Relaxed point defects in Th2Ta2O9 (C2221)

Each is one defect in a periodic cell, named by the atoms that it adds and removes. Nearby atoms may have rearranged, and its site needn't be the most stable one. Unless it was free, the lattice is the bulk crystal's, which may come from another functional.

W in place of one Ta atom (O72Ta15Th16W, charge -1, atomic moments summing to 1.8 μB), loosely relaxed in r2SCAN:
104
Lattice="-11.6441 0 0 -5.8221 -7.7664 7.4198 -5.8221 7.7664 7.4198" pbc="T T T"
O -4.441 -1.211 1.34
O -4.554 1.551 1.497
Ta -5.814 0.082 1.848
O -11.645 0.355 1.852
O -7.079 1.564 2.209
O -7.231 -1.17 2.388
O -11.928 -1.943 3.471
O -4.889 -3.251 3.552
Th -3.045 -2.009 3.611
O -7.626 -3.684 3.702
Ta -8.479 -1.947 3.722
O -13.693 -0.007 3.739
Ta -11.572 0.005 3.704
O -9.488 0.004 3.724
O -5.024 -0.002 3.71
Ta -8.476 1.941 3.687
O -7.614 3.682 3.7
Th -3.033 1.997 3.804
O -11.917 1.931 3.937
O -4.878 3.238 3.876
O -7.22 1.185 5.035
O -15.349 -5.265 5.198
O -7.08 -1.559 5.197
O -9.523 2.517 5.184
O -9.525 -2.307 5.318
O -15.357 5.475 5.311
Th -5.826 -4.046 5.574
Th -11.64 -3.224 5.564
O -11.634 -0.461 5.568
Ta -5.822 -0.093 5.562
Th -11.635 3.765 5.568
Th -5.819 4.535 5.577
O -13.76 -2.312 5.814
O -7.936 5.45 5.805
O -7.947 -5.257 5.924
O -16.202 -1.56 5.928
O -13.755 2.504 5.926
O -16.052 1.173 6.091
O -17.201 -5.78 7.208
O -11.363 1.934 7.158
Th -14.435 -5.767 7.321
O -12.587 -4.517 7.255
Th -8.623 2.025 7.31
O -6.755 3.22 7.251
O -15.417 -7.763 7.419
W -5.847 -7.766 7.418
Ta -8.957 -5.855 7.432
O -9.848 -4.092 7.427
O -15.663 -3.678 7.43
Ta -14.803 -1.947 7.406
O -13.774 -0.002 7.418
Ta -11.712 0 7.417
O -9.595 0.005 7.417
O -6.608 -0.001 7.418
Ta -14.803 1.95 7.428
O -15.66 3.678 7.407
O -9.856 4.091 7.41
Ta -8.956 5.862 7.402
O -12.443 7.766 7.418
O -8.094 7.762 7.417
Th -8.62 -2.014 7.523
Th -14.437 5.775 7.513
O -6.762 -3.224 7.585
O -12.596 4.517 7.582
O -17.197 5.781 7.627
O -11.356 -1.933 7.676
O -16.055 -1.181 8.749
O -13.752 -2.502 8.906
O -16.2 1.56 8.91
O -7.947 5.253 8.907
O -7.932 -5.463 9.03
O -13.758 2.305 9.021
Th -17.463 -4.534 9.259
Th -11.636 -3.763 9.27
Ta -17.467 0.093 9.266
O -11.632 0.457 9.267
Th -11.639 3.227 9.27
Th -17.472 4.044 9.263
O -15.356 -5.468 9.523
O -9.523 2.316 9.518
O -9.522 -2.515 9.649
O -18.722 1.559 9.643
O -15.348 5.266 9.637
O -18.867 -1.178 9.803
O -11.913 -1.933 10.899
O -16.528 -3.236 10.961
Th -14.676 -2.007 11.029
O -19.263 -3.683 11.134
Ta -20.118 -1.945 11.147
O -16.669 0.004 11.126
O -13.693 0 11.099
Ta -11.572 -0.004 11.132
O -9.488 0.003 11.111
Ta -20.125 1.943 11.114
O -19.267 3.683 11.135
Th -14.689 2 11.221
O -16.526 3.252 11.285
O -11.93 1.942 11.362
O -18.874 1.179 12.455
O -18.724 -1.563 12.626
O -11.645 -0.355 12.984
Ta -17.458 -0.081 12.98
O -16.201 -1.552 13.342
O -16.083 1.203 13.501

W in place of one Ta atom (O72Ta15Th16W, charge -3), loosely relaxed in r2SCAN:
104
Lattice="-11.6441 0 0 -5.8221 -7.7664 7.4198 -5.8221 7.7664 7.4198" pbc="T T T"
O -9.665 -0.004 0.03
W -0.157 0.009 0.014
O -4.442 -1.261 1.368
O -4.553 1.556 1.487
Ta -5.76 0.067 1.837
O -11.711 0.408 1.85
O -7.066 1.551 2.221
O -7.22 -1.162 2.395
O -11.91 -1.944 3.481
O -4.883 -3.258 3.569
Th -3.037 -2.022 3.649
O -7.622 -3.676 3.678
Ta -8.464 -1.941 3.709
O -13.71 -0.018 3.736
Ta -11.567 0.004 3.704
O -9.461 0.024 3.694
O -5.014 -0.006 3.718
Ta -8.454 1.91 3.683
O -7.593 3.674 3.68
Th -14.656 1.996 3.845
O -4.869 3.221 3.882
O -11.92 1.939 3.956
O -7.198 1.19 5.052
O -15.343 -5.28 5.203
O -7.075 -1.56 5.205
O -9.503 2.522 5.177
O -9.527 -2.291 5.304
O -15.384 5.491 5.318
Th -5.816 -4.068 5.584
Th -11.616 -3.258 5.577
O -11.626 -0.414 5.571
Ta -5.814 -0.103 5.566
Th -11.617 3.78 5.587
Th -5.817 4.499 5.577
O -13.72 -2.31 5.831
O -7.941 5.417 5.774
O -7.939 -5.231 5.879
O -16.166 -1.558 5.918
O -10.388 6.175 5.933
O -13.737 2.507 5.954
O -16.045 1.188 6.087
O -17.169 -5.741 7.226
O -11.337 1.934 7.165
Th -14.468 -5.792 7.335
O -12.605 -4.533 7.266
Th -8.643 2.015 7.314
O -6.769 3.214 7.264
Ta -8.847 -5.886 7.435
O -9.847 -4.088 7.415
O -15.638 -3.673 7.428
Ta -14.779 -1.938 7.414
O -13.799 0.001 7.426
Ta -11.697 -0.007 7.428
O -9.568 -0.013 7.441
O -6.565 -0.007 7.425
Ta -14.799 1.94 7.438
O -15.668 3.68 7.414
O -9.859 4.065 7.426
Ta -8.885 5.84 7.416
O -8.268 7.735 7.431
O -12.444 7.758 7.426
Th -8.641 -2.052 7.528
Th -14.448 5.797 7.5
O -6.76 -3.235 7.595
O -12.609 4.524 7.59
O -17.241 5.776 7.615
O -11.342 -1.946 7.67
O -16.043 -1.199 8.76
O -13.716 -2.493 8.905
O -16.174 1.548 8.932
O -13.739 2.312 9.016
O -7.945 5.218 8.964
O -7.963 -5.406 9.1
Th -17.459 -4.556 9.273
Th -11.608 -3.802 9.263
Ta -17.459 0.079 9.276
O -11.629 0.463 9.274
Th -11.619 3.228 9.27
Th -17.465 4.055 9.27
O -15.347 -5.459 9.528
O -9.507 2.309 9.534
O -18.707 1.548 9.648
O -15.351 5.289 9.625
O -9.515 -2.517 9.666
O -18.847 -1.192 9.817
O -11.896 -1.939 10.934
O -16.529 -3.235 10.963
Th -14.66 -2.029 11.013
O -16.657 -0.011 11.133
O -13.71 -0.012 11.082
Ta -11.568 -0.009 11.136
O -9.454 0.001 11.132
Ta -20.102 1.919 11.13
O -19.261 -3.674 11.183
Ta -20.106 -1.929 11.17
Th -14.675 1.992 11.2
O -19.245 3.671 11.165
O -11.933 1.958 11.346
O -16.51 3.252 11.275
O -18.851 1.17 12.461
O -18.74 -1.547 12.649
O -11.715 -0.242 13.005
Ta -17.403 -0.076 13.004
O -16.064 1.221 13.487

W in place of one Ta atom (O72Ta15Th16W, charge -2, atomic moments summing to 2.7 μB), loosely relaxed in r2SCAN:
104
Lattice="-11.6441 0 0 -5.8221 -7.7664 7.4198 -5.8221 7.7664 7.4198" pbc="T T T"
O -4.449 -1.224 1.347
O -4.562 1.541 1.486
Ta -5.815 0.077 1.844
O -11.636 0.373 1.893
O -7.08 1.557 2.219
O -7.233 -1.168 2.392
O -11.94 -1.954 3.488
O -4.881 -3.255 3.551
Th -3.045 -2.007 3.614
O -7.635 -3.679 3.702
Ta -8.477 -1.942 3.727
O -13.698 -0.002 3.745
Ta -11.574 0.027 3.703
O -9.477 0.012 3.736
O -5.026 0.002 3.71
Ta -8.472 1.937 3.691
O -7.619 3.681 3.695
Th -3.035 2.001 3.821
O -4.877 3.233 3.867
O -11.932 1.96 3.97
O -7.213 1.193 5.042
O -15.352 -5.276 5.191
O -7.082 -1.547 5.197
O -9.518 2.522 5.186
O -9.521 -2.306 5.322
O -15.353 5.465 5.304
Th -5.821 -4.063 5.579
Th -11.638 -3.22 5.567
O -11.639 -0.478 5.58
Ta -5.82 -0.091 5.56
Th -11.638 3.771 5.575
Th -5.827 4.542 5.574
O -13.759 -2.311 5.808
O -7.95 5.451 5.796
O -7.943 -5.266 5.927
O -16.195 -1.549 5.927
O -13.753 2.502 5.934
O -16.049 1.173 6.091
O -17.16 -5.709 7.236
O -11.35 1.941 7.152
O -6.76 3.217 7.248
Th -14.447 -5.756 7.321
O -12.598 -4.517 7.25
Th -8.618 2.027 7.307
O -15.424 -7.763 7.42
W -5.877 -7.765 7.418
Ta -8.958 -5.861 7.433
O -9.846 -4.095 7.423
O -15.648 -3.663 7.424
Ta -14.796 -1.936 7.4
O -13.772 -0.001 7.418
Ta -11.695 0 7.418
O -9.587 0.004 7.419
O -6.602 -0.001 7.418
Ta -14.797 1.938 7.433
O -15.646 3.663 7.412
O -9.853 4.093 7.412
Ta -8.959 5.863 7.401
O -8.137 7.763 7.418
Th -8.619 -2.02 7.524
Th -14.451 5.761 7.51
O -6.764 -3.221 7.59
O -12.603 4.516 7.587
O -17.16 5.712 7.599
O -11.345 -1.941 7.683
O -16.052 -1.182 8.748
O -13.75 -2.499 8.9
O -16.193 1.548 8.912
O -7.942 5.264 8.906
O -7.948 -5.462 9.039
O -13.758 2.304 9.026
Th -17.471 -4.543 9.268
Th -11.638 -3.769 9.259
Ta -17.464 0.091 9.265
O -11.638 0.476 9.255
Th -11.639 3.221 9.273
Th -17.467 4.062 9.254
O -15.349 -5.456 9.53
O -9.519 2.315 9.512
O -9.518 -2.52 9.647
O -18.724 1.548 9.642
O -15.352 5.279 9.642
O -18.861 -1.184 9.798
O -11.927 -1.962 10.869
O -16.527 -3.231 10.969
Th -14.679 -2.008 11.012
O -19.268 -3.682 11.141
Ta -20.114 -1.942 11.143
O -16.671 0 11.126
O -13.698 -0.005 11.092
Ta -11.574 -0.026 11.134
O -9.477 -0.004 11.101
Ta -20.122 1.937 11.106
O -19.274 3.679 11.133
Th -14.689 1.999 11.217
O -11.945 1.953 11.347
O -16.52 3.257 11.286
O -18.874 1.178 12.449
O -18.727 -1.555 12.619
O -11.637 -0.37 12.944
Ta -17.459 -0.077 12.981
O -16.209 -1.544 13.353
O -16.089 1.214 13.493
O -18.264 0 14.838

W in place of one Ta atom (O72Ta15Th16W, atomic moments summing to 0.9 μB), loosely relaxed in r2SCAN:
104
Lattice="-11.6441 0 0 -5.8221 -7.7664 7.4198 -5.8221 7.7664 7.4198" pbc="T T T"
O -4.412 -1.163 1.304
O -4.555 1.573 1.507
Ta -5.815 0.095 1.852
O -11.647 0.387 1.859
O -7.083 1.57 2.198
O -7.224 -1.167 2.386
O -4.885 -3.25 3.541
O -11.927 -1.94 3.464
Th -3.035 -2.001 3.604
O -7.62 -3.682 3.698
Ta -8.483 -1.947 3.716
O -13.688 -0.001 3.744
Ta -11.567 0.005 3.703
O -9.494 0.004 3.722
O -5.023 -0.003 3.707
Ta -8.481 1.947 3.69
O -7.611 3.683 3.708
Th -3.039 1.997 3.802
O -11.915 1.933 3.95
O -4.884 3.244 3.883
O -7.222 1.179 5.03
O -15.352 -5.274 5.205
O -7.076 -1.569 5.2
O -9.519 2.516 5.19
O -9.518 -2.305 5.317
O -15.356 5.476 5.318
Th -5.831 -4.015 5.549
Th -11.639 -3.197 5.564
O -11.634 -0.469 5.568
Ta -5.823 -0.094 5.56
Th -11.64 3.753 5.568
Th -5.823 4.535 5.552
O -13.772 -2.318 5.816
O -7.927 5.464 5.803
O -7.948 -5.247 5.926
O -16.213 -1.571 5.925
O -13.774 2.523 5.93
O -16.062 1.172 6.099
O -17.24 -5.897 7.174
O -12.573 -4.521 7.246
O -11.372 1.932 7.154
Th -14.399 -5.78 7.321
Th -8.601 2 7.314
O -6.758 3.256 7.255
O -15.424 -7.764 7.42
Ta -8.973 -5.818 7.436
O -9.839 -4.085 7.423
O -15.686 -3.707 7.421
Ta -14.821 -1.97 7.405
O -13.779 -0.001 7.418
Ta -11.738 0 7.418
O -9.603 0.002 7.418
O -6.625 0 7.418
Ta -14.821 1.971 7.43
O -15.684 3.706 7.415
O -9.84 4.085 7.412
Ta -8.973 5.82 7.398
Th -8.6 -1.996 7.52
Th -14.399 5.784 7.512
O -6.763 -3.256 7.581
O -12.577 4.521 7.59
O -11.368 -1.93 7.681
O -17.233 5.897 7.661
O -16.066 -1.181 8.741
O -13.772 -2.522 8.904
O -16.212 1.571 8.912
O -7.945 5.25 8.907
O -7.927 -5.47 9.032
O -13.77 2.31 9.02
Th -17.468 -4.535 9.28
Th -11.639 -3.752 9.271
Ta -17.467 0.094 9.271
O -11.632 0.468 9.268
Th -11.64 3.198 9.268
Th -17.474 4.015 9.291
O -15.356 -5.469 9.518
O -9.517 2.313 9.518
O -9.517 -2.518 9.644
O -18.72 1.569 9.636
O -15.349 5.272 9.629
O -18.869 -1.173 9.808
O -11.912 -1.934 10.885
O -16.532 -3.244 10.954
Th -14.683 -2.001 11.032
O -19.257 -3.683 11.129
Ta -20.125 -1.949 11.145
O -16.666 0.003 11.128
O -13.687 -0.002 11.096
Ta -11.568 -0.005 11.133
O -9.494 -0.001 11.112
Ta -20.128 1.944 11.118
O -19.263 3.682 11.137
Th -14.68 1.997 11.229
O -16.525 3.25 11.296
O -11.931 1.939 11.372
O -18.865 1.175 12.453
O -18.727 -1.569 12.637
O -11.644 -0.388 12.977
Ta -17.459 -0.095 12.979
O -16.2 -1.573 13.329
O -16.053 1.155 13.535
O -18.274 0 14.837
O -13.755 0 14.836
W -11.7 0 14.838

One O vacancy (O71Ta16Th16), relaxed in r2SCAN:
103
Lattice="-11.6441 0 0 -5.8221 -7.7664 -7.4198 11.6441 0 14.8396" pbc="T T T"
O -10.417 -6.23 -5.911
Ta -11.652 -7.726 -5.552
O -5.83 -7.293 -5.543
O -12.909 -6.242 -5.195
Ta -14.297 -5.837 -3.724
O -13.424 -4.116 -3.686
Th -8.875 -5.805 -3.553
O -10.708 -4.547 -3.526
O -6.125 -5.869 -3.411
O -13.033 -6.623 -2.378
O -3.68 -5.28 -2.224
O -9.548 -2.313 -2.103
Th -5.816 -4.025 -1.824
Th -11.653 -3.256 -1.84
O -2.114 -2.303 -1.606
O -7.99 -5.161 -1.467
O -4.571 -1.599 -1.467
O -10.205 -6.663 -1.312
O -5.486 -5.836 -0.253
O -0.953 -4.535 -0.152
Th -2.784 -5.801 -0.101
O -7.821 -7.522 0.01
Ta -8.964 -5.847 0.04
O -9.895 -4.084 0.026
O -3.996 -3.702 0.008
Ta -3.152 -1.981 -0.007
O -9.601 -0.038 0.031
O -6.621 -0.044 0.019
O -2.104 -0.013 0.027
Ta -0.064 -0.012 0.02
Th -8.607 -2.063 0.111
O -6.73 -3.248 0.206
O -11.405 -1.92 0.259
O -4.404 -1.189 1.333
O -10.364 -6.284 1.488
O -2.13 -2.533 1.51
O -7.989 -5.378 1.656
Ta 0.002 -7.716 1.872
O -5.781 -7.275 1.863
Th -5.816 -4.605 1.864
Th 0.004 -3.771 1.87
O -3.666 -5.476 2.12
O -9.531 -2.516 2.24
O -1.225 -6.24 2.261
O -7.232 -1.198 2.428
O -4.893 -3.288 3.543
O -0.282 -1.949 3.469
Th -3.071 -2.028 3.613
Ta -2.647 -5.829 3.721
O -5.017 -0.06 3.735
O -2.044 -0.038 3.736
Ta 0.071 -0.027 3.727
O 2.107 -0.006 3.719
Th 2.763 -5.81 3.835
O -1.797 -4.101 3.752
O -7.644 -3.704 3.766
Ta -8.492 -1.988 3.753
O 0.936 -4.537 3.894
O -6.128 -5.864 3.964
O -1.417 -6.647 5.048
O -3.692 -5.282 5.228
O -7.122 -1.565 5.233
O 2.099 -2.323 5.341
Th -5.865 -4.084 5.558
Th -0.022 -3.215 5.587
O 0.012 -0.489 5.578
Ta -5.831 -0.125 5.581
O -2.184 -2.341 5.873
O 3.687 -5.31 5.965
O -4.657 -1.699 5.972
O 1.399 -6.641 6.121
O -5.468 -5.803 7.217
O -0.919 -4.586 7.234
Th -2.772 -5.812 7.336
O 1.795 -4.105 7.435
Ta -3.329 -2.199 7.399
Ta -0.073 -0.007 7.431
O 2.064 -0.042 7.433
O 5.038 -0.029 7.438
Ta 2.629 -5.845 7.464
Th 3.068 -2.026 7.538
O 4.911 -3.29 7.607
O 0.213 -1.944 7.713
O -4.445 -1.298 8.757
O -2.231 -2.713 8.866
O 3.668 -5.497 9.058
Th 5.781 -4.605 9.327
Th -0.003 -3.799 9.275
O -3.692 -5.44 9.527
O 2.113 -2.531 9.652
O 4.402 -1.202 9.813
O -0.298 -1.947 10.869
O 6.753 -3.281 10.995
Th 8.591 -2.041 11.005
O 4.016 -3.709 11.119
O -2.049 -0.037 11.076
Ta 0.079 -0.036 11.118
O 2.109 -0.023 11.135
O 6.621 -0.048 11.144
Ta 3.159 -1.992 11.151
O 4.56 -1.61 12.638
O -0.01 -0.382 12.992
Ta 5.816 -0.137 13.002
